Relaxed surfaces of Zn2GaTaN4 (I-4)

Miller indices refer to the conventional cell with roughly a = 4.6 Å, c = 9.1 Å. A slab's termination, or an adsorbate's site, needn't be the most stable one. Unless it was free, the lattice is the bulk crystal's, which may come from another functional.

A (101) slab (6 Ga, 24 N, 6 Ta and 12 Zn atoms), relaxed in r2SCAN with the first 18 atoms held:
48
Lattice="5.6255 0 0 -1.8297 8.4264 0 0 0 27.2766" pbc="T T F"
Zn 0.915 2.122 11.576
Zn 2.813 6.335 11.576
N -0.053 3.822 12.17
N 1.845 8.035 12.17
Ga 3.728 3.389 12.607
Ga 0 7.602 12.607
N 0.862 0.783 13.12
N 2.76 4.996 13.12
Ta 4.642 0.443 13.638
Ta 0.915 4.656 13.638
N 3.749 2.115 14.077
N 0.021 6.329 14.077
Zn 1.83 1.71 14.67
Zn 3.728 5.923 14.67
N 0.932 3.477 15.187
N 2.829 7.69 15.187
Zn 4.642 2.977 15.701
Zn 0.915 7.19 15.701
Zn 2.623 1.355 7.859
N 1.858 3.009 7.962
N 3.794 7.229 8.059
Ga 2.157 6.838 8.693
Ga 0.177 2.722 8.775
N 0.995 8.282 8.878
N 4.677 4.129 9.011
Ta 2.86 3.847 9.448
Ta -0.888 7.961 9.465
N 0.022 1.241 9.911
N 1.877 5.472 9.933
Zn 3.771 0.89 10.628
Zn -0.026 5.086 10.587
N 2.824 2.644 10.985
N -0.916 6.828 11.041
N 3.669 4.662 16.209
N 1.802 0.458 16.294
Ga 5.582 0.082 16.73
Ga 1.881 4.228 16.773
N 4.601 1.646 17.227
N 0.889 5.827 17.201
Ta -1.018 5.532 17.733
Ta 2.76 1.332 17.834
N 1.779 2.897 18.116
N 3.618 7.233 18.247
Zn -0.094 2.868 18.553
Zn 1.723 6.951 18.571
N 4.62 4.393 19.126
N 2.734 0.115 19.36
Zn -0.817 7.969 19.462

A (100) slab (5 Ga, 20 N, 5 Ta and 10 Zn atoms), relaxed in r2SCAN:
40
Lattice="4.6209 0 0 0 9.1585 0 0 0 26.4576" pbc="T T F"
N 3.579 6.09 7.58
N 1.733 8.869 7.79
Zn 2.371 1.472 8.536
Ta 2.32 7.108 8.487
Ga 4.331 4.85 8.685
Zn 0.145 8.909 8.88
N 3.528 3.233 9.422
N 1.176 5.749 9.555
N 3.419 7.971 9.932
N 1.152 1.113 10.098
Zn 2.251 4.541 10.751
Ta 4.557 2.311 10.892
Zn 0.04 6.77 10.939
Ga 2.343 9.089 11.084
N 3.468 1.173 12.041
N 1.054 3.442 12.012
N 3.451 5.598 12.101
N 1.235 7.918 12.15
Zn 2.31 2.343 13.229
Ga 0 4.527 13.229
Ta 2.31 6.726 13.229
Zn 0 9.141 13.229
N 3.386 7.918 14.308
N 1.153 1.173 14.417
N 3.567 3.442 14.445
N 1.17 5.598 14.357
Ga 2.278 9.089 15.373
Zn 4.581 6.77 15.519
Ta 0.064 2.311 15.566
Zn 2.37 4.541 15.706
N 3.469 1.113 16.36
N 1.202 7.971 16.526
N 3.445 5.749 16.903
N 1.093 3.233 17.036
Zn 4.476 8.909 17.577
Ga 0.29 4.85 17.773
Zn 2.25 1.472 17.921
Ta 2.301 7.108 17.97
N 2.888 8.869 18.668
N 1.042 6.09 18.878

A (101) slab (3 Ga, 12 N, 3 Ta and 6 Zn atoms), relaxed in r2SCAN with the first 8 atoms held:
24
Lattice="4.6209 0 0 -2.3105 5.1291 0 0 0 26.6824" pbc="T T F"
N 1.158 0.464 11.576
Ga 0 4.088 12.013
N -1.068 2.546 12.526
Ta 0 1.003 13.044
N 1.153 4.63 13.482
Zn 2.31 3.048 14.076
N 1.068 1.503 14.593
Zn 0 5.092 15.107
N 1.171 2.629 7.531
Ga 2.107 1.196 8.135
N -1.021 4.713 8.456
Ta -0.019 3.141 8.871
N 3.482 1.585 9.388
Zn 2.258 5.091 9.879
N 1.063 3.582 10.499
Zn 2.289 2.065 10.956
N -1.157 3.519 15.763
Ga -0.006 2.005 16.086
N 3.573 0.481 16.699
Ta 2.299 4.039 17.219
N 1.175 2.466 17.651
Zn 2.159 0.819 18.028
N -1.251 4.501 18.743
Zn -0.095 3.044 18.952

A (112) slab (4 Ga, 16 N, 4 Ta and 8 Zn atoms), relaxed in r2SCAN with the first 12 atoms held:
32
Lattice="5.6255 0 0 0 6.535 0 0 0 25.5408" pbc="T T F"
Ga 3.728 0 10.826
Ta 0.915 1.634 10.826
Zn 3.728 3.267 10.826
Zn 0.915 4.901 10.826
N 0.932 1.697 12.771
N 3.749 6.475 12.77
N 3.675 3.327 12.873
N 0.862 4.838 12.869
Zn 1.83 0 13.486
Zn 4.642 1.634 13.486
Ga 1.83 3.267 13.486
Ta 4.642 4.901 13.486
N 2.024 6.475 7.539
N 1.931 3.325 7.608
N 4.756 4.869 7.558
Ta 2.92 4.909 8.107
Zn 2.502 1.621 8.191
Ga 0.229 3.583 8.24
Zn 0.246 6.299 8.215
N 0.006 3.195 10.096
N 2.85 4.959 10.116
N 5.564 0.073 10.194
N 2.76 1.58 10.238
N 1.814 3.319 15.388
N 4.658 4.961 15.477
N 1.778 0.003 15.576
N 4.694 1.593 15.551
Ga 5.603 0.034 15.912
Zn 5.6 3.245 15.965
Zn 2.717 4.91 15.958
Ta 2.748 1.704 16.176
N 2.667 1.904 17.9

A (110) slab (4 Ga, 16 N, 4 Ta and 8 Zn atoms), relaxed in r2SCAN with the first 16 atoms held:
32
Lattice="5.6255 0 0 -1.8297 5.3196 0 0 0 26.4596" pbc="T T F"
N 0.053 2.047 10.717
Zn 0 0 10.777
Ga 1.898 2.66 10.777
N 1.877 4.604 10.837
N 2.796 1.945 12.347
Ta 2.813 0 12.411
Zn -0.915 2.66 12.411
N -0.862 4.703 12.475
Ga 0 0 14.045
Zn 1.898 2.66 14.045
N 1.951 4.707 13.985
N -0.021 1.944 14.105
N -0.932 4.605 15.615
Zn 2.813 0 15.679
N 2.866 2.043 15.742
Ta -0.915 2.66 15.679
N 2.008 4.608 7.437
N 0.024 1.918 7.643
Ga 5.43 0.08 7.75
Zn 1.743 2.782 7.708
Zn 1.01 5.314 9.003
Ta 4.7 2.667 9.123
N -0.881 4.619 9.077
N 2.869 2.009 9.221
Zn 0.025 0.016 17.335
N 0.056 2.029 17.261
Ga 1.877 2.641 17.317
N 1.907 4.594 17.451
Zn 4.526 2.818 18.694
N 2.827 1.849 18.821
N -0.704 4.693 18.947
Ta 1.045 5.296 19.033

A (102) slab (7 Ga, 28 N, 7 Ta and 14 Zn atoms), relaxed in r2SCAN with the first 24 atoms held:
56
Lattice="4.6209 0 0 0 13.0111 0 0 0 24.7808" pbc="T T F"
N 3.463 11.418 10.703
N 3.553 1.598 10.76
Ga 0 3.223 10.763
N 3.468 4.789 10.826
Zn 0 6.476 10.763
N 3.378 8.1 10.764
Zn 0 9.729 10.763
Ta 0 12.982 10.763
N 1.153 3.271 12.329
Zn 2.31 1.582 12.39
Ta 2.31 4.835 12.39
N 1.243 6.462 12.387
Ga 2.31 8.088 12.39
Zn 2.31 11.341 12.39
N 1.068 12.964 12.391
N 1.158 9.653 12.452
Zn 0 3.194 14.016
N 3.378 4.817 14.017
Zn 0 6.447 14.016
N 3.463 8.136 13.955
Ta 0 9.699 14.016
N 3.553 11.327 14.013
Ga 0 12.952 14.016
N 3.468 1.506 14.078
Ta 0.181 3.221 7.429
N 3.365 11.425 7.437
N 3.684 4.751 7.518
N 3.596 1.858 7.573
N 3.54 8.049 7.657
Zn 4.392 9.875 7.728
Zn 4.34 12.991 7.731
Ga 4.418 6.441 7.845
Ga 2.32 11.399 9.003
Zn 2.317 1.59 9.142
N 1.073 3.241 9.127
Zn 2.342 4.806 9.124
N 1.214 6.483 9.08
Ta 2.299 8.13 9.121
N 1.252 9.751 9.106
N 1.157 12.972 9.187
Ga 2.314 4.833 15.638
Zn 2.307 8.059 15.635
N 1.152 12.959 15.616
Ta 2.284 1.539 15.664
N 1.266 3.241 15.657
N 1.155 6.391 15.736
N 1.079 9.64 15.652
Zn 2.294 11.306 15.806
Zn 4.405 3.169 16.949
Ga 4.359 9.719 17.031
N 3.568 4.983 17.131
Zn 4.344 12.807 17.084
N 3.446 1.541 17.151
N 3.674 7.911 17.203
Ta 0.125 6.407 17.351
N 3.425 11.189 17.458
